Relaxed structures: Pnma LaScO3(001) on Pnma SrZrO3(001)

1 cell of LaScO3(001) on 1 of SrZrO3(001), with [100] along [100]; the film is strained by +1.5% and +0.7% in the plane and −0.8% along its normal. The learned potential PET-MAD placed the film on the substrate, for up to three pairs of terminations. DFT then relaxed up to 6 Å on each side of the interface, with the rest of the substrate held and the rest of the film rigid, and the same atoms of each slab alone.

The interface (14 La, 84 O, 14 Sc, 14 Sr and 14 Zr atoms), relaxed in r2SCAN+rVV10:
140
Lattice="5.8258 0 0 0 8.203 0 0 0 53.76" pbc="T T F"
O 3.854 0.058 7.362
O 1.856 3.995 7.486
O 0.119 6.17 8.038
Sr 2.794 6.202 8.32
Sr 2.951 2.092 8.412
Zr 5.497 8.143 8.387
Zr 0.204 4.144 8.476
O 5.69 2.047 8.6
O 4.084 4.371 9.562
O 1.447 8.005 9.826
O 4.395 7.757 9.952
O 1.12 4.295 10.222
O 2.854 2.05 10.917
Sr 0.147 2.05 11.311
Zr 2.958 4.105 11.303
Sr 5.743 6.191 11.317
Zr 2.89 8.201 11.316
O 2.907 6.142 11.737
O 4.588 0.313 12.547
O 4.588 3.789 12.547
O 1.675 0.313 12.983
O 1.675 3.789 12.983
O 0.107 6.152 13.79
Zr 0 0 14.211
Sr 3.091 2.051 14.175
Zr 0 4.102 14.211
Sr 2.735 6.152 14.246
O 5.718 2.051 14.631
O 4.151 4.414 15.438
O 4.151 7.89 15.438
O 1.238 4.414 15.874
O 1.238 7.89 15.874
O 2.806 2.051 16.681
Zr 2.913 0 17.102
Sr 0.178 2.051 17.137
Zr 2.913 4.102 17.102
Sr 5.648 6.152 17.066
O 3.02 6.152 17.522
O 4.588 0.313 18.329
O 4.588 3.789 18.329
O 1.675 0.313 18.765
O 1.675 3.789 18.765
O 0.107 6.152 19.572
Zr 0 0 19.993
Sr 3.091 2.051 19.957
Zr 0 4.102 19.993
Sr 2.735 6.152 20.029
O 5.718 2.051 20.413
O 4.151 4.414 21.22
O 4.151 7.89 21.22
O 1.238 4.422 21.654
O 1.238 7.882 21.654
O 2.791 2.05 22.441
Sr 5.635 6.152 22.819
Zr 2.908 0.002 22.883
Sr 0.185 2.05 22.898
Zr 2.908 4.098 22.883
O 3.031 6.152 23.309
O 4.581 0.352 24.103
O 4.582 3.748 24.103
O 1.67 0.333 24.54
O 1.67 3.767 24.54
O 0.122 6.151 25.302
Sr 3.092 2.049 25.733
Zr 5.81 4.11 25.751
Sr 2.7 6.151 25.819
Zr 5.81 8.192 25.752
O 5.722 2.049 26.273
O 4.168 4.491 26.963
O 4.168 7.811 26.963
O 1.167 4.468 27.449
O 1.167 7.834 27.449
O 2.706 2.049 28.161
Sc 2.923 0.012 28.59
Sc 2.923 4.086 28.59
La 5.554 6.15 28.553
La 0.288 2.048 28.703
O 3.106 6.15 29.127
O 4.646 0.417 29.745
O 4.647 3.681 29.744
O 1.728 0.401 30.278
O 1.728 3.697 30.277
O 0.179 6.15 30.867
La 3.18 2.049 31.313
Sc 0 4.102 31.416
Sc 0 8.198 31.417
La 2.647 6.15 31.469
O 5.644 2.049 31.939
O 4.102 4.533 32.552
O 4.102 7.766 32.552
O 1.192 4.543 33.071
O 1.19 7.758 33.075
O 2.722 2.048 33.657
La 5.564 6.15 34.143
Sc 2.916 -0.001 34.215
Sc 2.916 4.098 34.216
La 0.267 2.048 34.289
O 3.109 6.15 34.774
O 4.639 0.439 35.359
O 4.642 3.659 35.356
O 1.726 0.443 35.888
O 1.728 3.655 35.888
O 0.197 6.15 36.473
La 3.18 2.048 36.957
Sc 0.003 4.098 37.03
Sc 0.003 8.202 37.032
La 2.652 6.15 37.104
O 5.635 2.049 37.589
O 4.103 4.54 38.174
O 4.104 7.76 38.172
O 1.192 4.543 38.701
O 1.19 7.758 38.705
O 2.722 2.048 39.288
Sc 2.916 -0.001 39.845
Sc 2.916 4.098 39.846
La 5.564 6.15 39.773
La 0.267 2.048 39.919
O 3.109 6.15 40.404
O 4.639 0.439 40.989
O 4.642 3.659 40.986
O 1.707 0.514 41.456
O 1.748 3.663 41.537
O 0.156 6.121 42.077
La 3.183 2.058 42.626
Sc 0.007 8.189 42.631
Sc 0.039 4.112 42.653
La 2.732 6.135 42.726
O 5.655 2.047 43.195
O 4.031 4.377 43.7
O 1.396 7.581 44.002
O 4.24 7.845 43.958
O 1.183 4.487 44.425
O 2.709 2.051 45.18
Sc 3.115 4.177 45.45
La 0.166 2.204 45.493
La 5.613 6.256 45.52
Sc 2.568 8.111 45.472
O 3.169 6.207 45.89
O 0.755 0.091 46.42
O 4.894 3.992 46.361

The strained slab of Pnma LaScO3(001) alone (14 La, 42 O and 14 Sc atoms), relaxed in r2SCAN+rVV10:
70
Lattice="5.8258 0 0 0 8.203 0 0 0 32" pbc="T T F"
O 5.079 8.116 6.616
O 0.944 4.206 6.659
O 2.673 1.989 7.155
La 0.219 1.943 7.532
La 5.677 5.992 7.535
Sc 3.265 0.082 7.553
Sc 2.722 4.016 7.57
O 3.119 6.139 7.841
O 4.647 3.713 8.601
O 4.441 0.61 9.03
O 1.608 0.307 9.064
O 1.792 3.817 9.317
O 0.152 6.145 9.846
La 3.098 2.065 10.301
Sc 0.001 0.004 10.402
Sc 5.798 4.085 10.377
La 2.655 6.146 10.393
O 5.718 2.07 10.927
O 4.079 4.513 11.485
O 4.115 7.701 11.563
O 1.195 4.54 12.041
O 1.193 7.755 12.045
O 2.725 2.046 12.628
La 5.567 6.147 13.113
Sc 2.918 4.095 13.186
Sc 2.919 8.2 13.185
La 0.27 2.045 13.259
O 3.112 6.147 13.744
O 4.642 0.436 14.33
O 4.645 3.656 14.327
O 1.729 0.44 14.858
O 1.731 3.652 14.858
O 0.2 6.147 15.443
La 3.183 2.046 15.928
Sc 0.006 4.096 16
Sc 0.006 8.199 16.002
La 2.655 6.147 16.074
O 5.638 2.046 16.559
O 4.106 4.537 17.144
O 4.107 7.757 17.143
O 1.195 4.54 17.671
O 1.193 7.755 17.675
O 2.725 2.046 18.258
La 5.567 6.147 18.743
Sc 2.918 4.095 18.816
Sc 2.919 8.2 18.816
La 0.27 2.045 18.89
O 3.112 6.147 19.374
O 4.642 0.436 19.96
O 4.645 3.656 19.957
O 1.71 0.512 20.427
O 1.751 3.66 20.507
O 0.159 6.118 21.047
La 3.185 2.055 21.597
Sc 0.042 4.109 21.624
Sc 0.01 8.186 21.601
La 2.735 6.132 21.697
O 5.658 2.044 22.166
O 4.034 4.375 22.671
O 4.243 7.842 22.928
O 1.399 7.578 22.972
O 1.186 4.484 23.395
O 2.712 2.049 24.151
Sc 3.118 4.174 24.42
Sc 2.571 8.108 24.442
La 0.169 2.201 24.463
La 5.616 6.253 24.491
O 3.172 6.204 24.86
O 4.897 3.989 25.332
O 0.758 0.089 25.39

The interface (14 La, 84 O, 14 Sc, 14 Sr and 14 Zr atoms), relaxed in r2SCAN+rVV10:
140
Lattice="5.8258 0 0 0 8.203 0 0 0 51.84" pbc="T T F"
O 1.919 0.054 6.549
O 1.92 4.051 6.548
O 5.608 6.154 7.052
Sr 3.055 6.155 7.261
Sr 3.083 2.054 7.423
O 5.647 2.052 7.497
Zr 0.242 4.15 7.491
Zr 0.242 8.158 7.491
O 4.127 4.293 8.644
O 4.128 8.012 8.645
O 1.122 4.355 9.245
O 1.123 7.947 9.242
O 2.739 2.052 9.916
Zr 2.95 0.008 10.316
Zr 2.95 4.094 10.316
Sr 5.63 6.154 10.35
Sr 0.183 2.052 10.377
O 3.033 6.153 10.725
O 4.588 0.313 11.568
O 4.588 3.789 11.568
O 1.675 0.313 12.005
O 1.675 3.789 12.005
O 0.107 6.152 12.812
Zr 0 0 13.232
Sr 3.091 2.051 13.196
Zr 0 4.102 13.232
Sr 2.735 6.152 13.268
O 5.718 2.051 13.653
O 4.151 4.414 14.459
O 4.151 7.89 14.459
O 1.238 4.414 14.896
O 1.238 7.89 14.896
O 2.806 2.051 15.702
Zr 2.913 0 16.123
Zr 2.913 4.102 16.123
Sr 5.648 6.152 16.087
Sr 0.178 2.051 16.159
O 3.02 6.152 16.544
O 4.588 0.313 17.35
O 4.588 3.789 17.35
O 1.675 0.313 17.787
O 1.675 3.789 17.787
O 0.107 6.152 18.593
Zr 0 0 19.014
Sr 3.091 2.051 18.978
Zr 0 4.102 19.014
Sr 2.735 6.152 19.05
O 5.718 2.051 19.434
O 4.151 4.414 20.241
O 4.151 7.89 20.241
O 1.238 4.422 20.675
O 1.238 7.882 20.675
O 2.791 2.05 21.462
Sr 5.635 6.152 21.84
Zr 2.908 0.003 21.904
Sr 0.185 2.05 21.919
Zr 2.908 4.098 21.904
O 3.03 6.152 22.33
O 4.581 0.352 23.124
O 4.581 3.748 23.124
O 1.669 0.334 23.561
O 1.669 3.767 23.561
O 0.122 6.152 24.323
Sr 3.091 2.051 24.754
Zr 5.809 4.111 24.772
Sr 2.7 6.152 24.84
Zr 5.81 8.193 24.772
O 5.721 2.05 25.294
O 4.168 4.492 25.984
O 4.168 7.811 25.984
O 1.167 4.468 26.47
O 1.167 7.835 26.469
O 2.705 2.05 27.181
Sc 2.922 0.013 27.61
Sc 2.922 4.087 27.611
La 5.554 6.152 27.574
La 0.288 2.051 27.724
O 3.106 6.152 28.148
O 4.646 0.418 28.765
O 4.646 3.683 28.765
O 1.727 0.402 29.298
O 1.727 3.698 29.299
O 0.178 6.151 29.887
La 3.18 2.05 30.334
Sc 5.825 4.104 30.438
Sc 5.825 8.199 30.437
La 2.646 6.152 30.49
O 5.643 2.05 30.96
O 4.101 4.535 31.573
O 4.101 7.769 31.572
O 1.19 4.543 32.096
O 1.191 7.759 32.092
O 2.722 2.05 32.678
Sc 2.915 0.001 33.236
Sc 2.915 4.099 33.236
La 5.563 6.152 33.163
La 0.266 2.051 33.31
O 3.108 6.151 33.795
O 4.642 0.44 34.377
O 4.639 3.659 34.38
O 1.727 0.444 34.908
O 1.726 3.656 34.908
O 0.196 6.151 35.493
La 3.18 2.05 35.978
Sc 0.003 0 36.051
Sc 0.003 4.1 36.052
La 2.651 6.152 36.125
O 5.635 2.05 36.61
O 4.104 4.542 37.193
O 4.102 7.762 37.194
O 1.19 4.543 37.725
O 1.191 7.759 37.722
O 2.722 2.05 38.308
La 5.563 6.152 38.793
Sc 2.915 0.001 38.866
La 0.266 2.051 38.94
Sc 2.915 4.099 38.866
O 3.108 6.151 39.425
O 4.642 0.44 40.007
O 4.639 3.659 40.01
O 1.707 0.471 40.514
O 1.706 3.63 40.514
O 0.203 6.152 41.135
La 3.186 2.053 41.589
Sc 0.023 4.103 41.676
Sc 0.024 8.202 41.676
La 2.615 6.151 41.785
O 5.61 2.051 42.233
O 4.019 4.392 42.667
O 4.019 7.908 42.666
O 1.213 4.525 43.355
O 1.214 7.772 43.352
O 2.649 2.052 44.24
Sc 3.107 4.132 44.4
Sc 3.106 8.175 44.397
La 0.141 2.058 44.521
La 5.621 6.155 44.579
O 3.14 6.154 44.761
O 4.919 0.148 45.307
O 4.916 3.954 45.315

The strained slab of Pnma LaScO3(001) alone (14 La, 42 O and 14 Sc atoms), relaxed in r2SCAN+rVV10:
70
Lattice="5.8258 0 0 0 8.203 0 0 0 32" pbc="T T F"
O 0.928 4.251 6.732
O 0.928 8.053 6.731
O 2.715 2.05 7.305
La 0.219 2.05 7.496
La 5.691 6.152 7.528
Sc 2.733 0.029 7.643
Sc 2.733 4.072 7.644
O 3.161 6.152 7.835
O 4.625 0.393 8.676
O 4.625 3.706 8.678
O 1.814 0.292 9.376
O 1.814 3.808 9.377
O 0.207 6.151 9.825
La 3.213 2.05 10.264
Sc 5.813 4.103 10.371
La 2.655 6.152 10.448
Sc 5.813 8.2 10.371
O 5.651 2.05 10.882
O 4.12 4.55 11.525
O 4.12 7.753 11.525
O 1.192 4.543 12.042
O 1.194 7.758 12.038
O 2.724 2.049 12.625
La 5.566 6.151 13.11
Sc 2.917 0 13.183
Sc 2.918 4.098 13.182
La 0.269 2.05 13.256
O 3.111 6.151 13.741
O 4.644 0.439 14.324
O 4.641 3.659 14.327
O 1.73 0.443 14.855
O 1.728 3.655 14.855
O 0.199 6.151 15.44
La 3.182 2.049 15.925
Sc 0.005 -0.001 15.997
Sc 0.005 4.099 15.999
La 2.654 6.151 16.071
O 5.637 2.049 16.556
O 4.106 4.541 17.14
O 4.105 7.761 17.141
O 1.192 4.543 17.672
O 1.194 7.758 17.668
O 2.724 2.049 18.255
La 5.566 6.151 18.74
Sc 2.917 0 18.813
Sc 2.918 4.098 18.812
La 0.269 2.05 18.886
O 3.111 6.151 19.371
O 4.644 0.439 19.954
O 4.641 3.659 19.957
O 1.71 0.47 20.461
O 1.709 3.629 20.461
O 0.206 6.152 21.081
La 3.188 2.052 21.535
Sc 0.026 4.102 21.623
Sc 0.026 8.201 21.623
La 2.617 6.151 21.731
O 5.613 2.05 22.18
O 4.021 4.391 22.613
O 4.022 7.907 22.613
O 1.216 4.524 23.301
O 1.217 7.772 23.298
O 2.651 2.051 24.187
Sc 3.109 4.131 24.347
Sc 3.109 8.175 24.343
La 0.143 2.057 24.468
La 5.624 6.155 24.525
O 3.143 6.153 24.707
O 4.922 0.148 25.254
O 4.918 3.953 25.262

The interface (14 La, 84 O, 14 Sc, 14 Sr and 14 Zr atoms), relaxed in r2SCAN+rVV10:
140
Lattice="5.8258 0 0 0 8.203 0 0 0 53.76" pbc="T T F"
O 3.854 0.058 7.406
O 1.856 3.995 7.529
O 0.119 6.17 8.082
Sr 2.794 6.202 8.363
Zr 5.497 8.143 8.431
Sr 2.951 2.092 8.455
Zr 0.204 4.144 8.52
O 5.69 2.047 8.643
O 4.084 4.371 9.605
O 1.447 8.005 9.87
O 4.395 7.757 9.995
O 1.12 4.295 10.265
O 2.854 2.05 10.96
Zr 2.958 4.105 11.346
Sr 0.147 2.05 11.354
Sr 5.743 6.191 11.36
Zr 2.89 8.201 11.36
O 2.907 6.142 11.781
O 4.588 0.313 12.591
O 4.588 3.789 12.591
O 1.675 0.313 13.027
O 1.675 3.789 13.027
O 0.107 6.152 13.834
Sr 3.091 2.051 14.219
Zr 0 0 14.254
Zr 0 4.102 14.254
Sr 2.735 6.152 14.29
O 5.718 2.051 14.675
O 4.151 4.414 15.482
O 4.151 7.89 15.482
O 1.238 4.414 15.918
O 1.238 7.89 15.918
O 2.806 2.051 16.725
Zr 2.913 0 17.145
Zr 2.913 4.102 17.145
Sr 5.648 6.152 17.11
Sr 0.178 2.051 17.181
O 3.02 6.152 17.566
O 4.588 0.313 18.373
O 4.588 3.789 18.373
O 1.675 0.313 18.809
O 1.675 3.789 18.809
O 0.107 6.152 19.616
Zr 0 0 20.036
Sr 3.091 2.051 20.001
Zr 0 4.102 20.036
Sr 2.735 6.152 20.072
O 5.718 2.051 20.457
O 4.151 4.414 21.264
O 4.151 7.89 21.264
O 1.24 4.441 21.676
O 1.24 7.864 21.676
O 2.891 2.051 22.459
Zr 2.881 0.007 22.916
Zr 2.881 4.095 22.917
Sr 5.641 6.153 22.857
Sr 0.069 2.052 22.97
O 3.006 6.153 23.36
O 4.423 0.336 24.328
O 4.423 3.767 24.328
O 1.514 0.44 24.418
O 1.514 3.663 24.419
O 5.748 6.153 25.339
Sr 2.978 2.051 25.764
Zr 0.063 4.114 25.818
Zr 0.063 8.193 25.818
Sr 3.086 6.153 25.898
O 5.79 2.052 26.361
O 1.59 4.562 27.127
O 1.589 7.745 27.128
O 4.578 4.484 27.429
O 4.577 7.823 27.428
O 3.1 2.052 28.227
La 0.228 6.154 28.622
Sc 2.885 0.014 28.674
Sc 2.884 4.091 28.675
La 5.53 2.052 28.788
O 2.727 6.154 29.239
O 1.176 0.436 29.839
O 1.176 3.669 29.839
O 4.109 0.411 30.337
O 4.108 3.695 30.338
O 5.645 6.154 30.948
La 2.639 2.052 31.398
Sc 5.822 4.107 31.501
Sc 5.822 8.201 31.5
La 3.173 6.154 31.555
O 0.176 2.053 32.03
O 1.719 4.534 32.635
O 1.719 7.775 32.635
O 4.63 4.546 33.158
O 4.628 7.762 33.154
O 3.098 2.053 33.74
La 0.257 6.155 34.225
Sc 2.905 0.004 34.298
Sc 2.905 4.102 34.298
La 5.554 2.053 34.372
O 2.712 6.154 34.857
O 1.178 0.442 35.439
O 1.181 3.662 35.442
O 4.092 0.447 35.971
O 4.094 3.658 35.97
O 5.623 6.154 36.556
La 2.64 2.053 37.04
Sc 5.817 0.003 37.113
Sc 5.817 4.102 37.115
La 3.169 6.154 37.187
O 0.185 2.052 37.672
O 1.716 4.544 38.255
O 1.718 7.764 38.256
O 4.63 4.546 38.788
O 4.628 7.762 38.784
O 3.098 2.053 39.37
Sc 2.905 0.004 39.928
Sc 2.905 4.102 39.928
La 0.257 6.155 39.855
La 5.554 2.053 40.002
O 2.712 6.154 40.487
O 1.178 0.442 41.069
O 1.181 3.662 41.072
O 4.112 0.474 41.577
O 4.113 3.632 41.577
O 5.617 6.155 42.197
Sc 5.796 0.002 42.739
La 2.634 2.055 42.651
Sc 5.796 4.105 42.738
La 3.205 6.154 42.847
O 0.209 2.054 43.296
O 1.801 4.394 43.729
O 1.8 7.911 43.729
O 4.607 4.528 44.417
O 4.605 7.775 44.414
O 3.171 2.054 45.302
Sc 2.713 4.135 45.462
Sc 2.713 8.178 45.459
La 5.679 2.061 45.583
La 0.199 6.158 45.641
O 2.68 6.156 45.823
O 0.901 0.151 46.37
O 0.904 3.956 46.377
